Relaxed structures: NaReF6

In NaReF6, every Na atom was replaced by K or Rb. Each began in the structure of NaReF6, and the atoms and the lattice relaxed within its symmetry.

NaReF6 (Fm-3m), spin-polarized, relaxed in PBEsol (VASP):
{"group": "Fm-3m", "cell": {"a": 8.363}, "sites": [["F", "24e", 0, 0, 0.2726], ["Na", "4a", 0, 0, 0], ["Re", "4b", 0, 0, 0.5]]}

NaReF6 (Fm-3m), spin-polarized, relaxed in r2SCAN (VASP):
{"group": "Fm-3m", "cell": {"a": 8.284}, "sites": [["F", "24e", 0, 0, 0.2704], ["Na", "4a", 0, 0, 0], ["Re", "4b", 0, 0, 0.5]]}

NaReF6 (Fm-3m), spin-polarized, relaxed in SCAN+rVV10 (VASP):
{"group": "Fm-3m", "cell": {"a": 8.211}, "sites": [["F", "24e", 0, 0, 0.2692], ["Na", "4a", 0, 0, 0], ["Re", "4b", 0, 0, 0.5]]}

KReF6 (Fm-3m), spin-polarized, relaxed in SCAN+rVV10 (VASP):
{"group": "Fm-3m", "cell": {"a": 8.959}, "sites": [["F", "24e", 0, 0, 0.2883], ["K", "4a", 0, 0, 0], ["Re", "4b", 0, 0, 0.5]]}

RbReF6 (Fm-3m), spin-polarized, relaxed in r2SCAN (VASP):
{"group": "Fm-3m", "cell": {"a": 9.369}, "sites": [["F", "24e", 0, 0, 0.2968], ["Rb", "4a", 0, 0, 0], ["Re", "4b", 0, 0, 0.5]]}

RbReF6 (Fm-3m), spin-polarized, relaxed in SCAN+rVV10 (VASP):
{"group": "Fm-3m", "cell": {"a": 9.287}, "sites": [["F", "24e", 0, 0, 0.2957], ["Rb", "4a", 0, 0, 0], ["Re", "4b", 0, 0, 0.5]]}
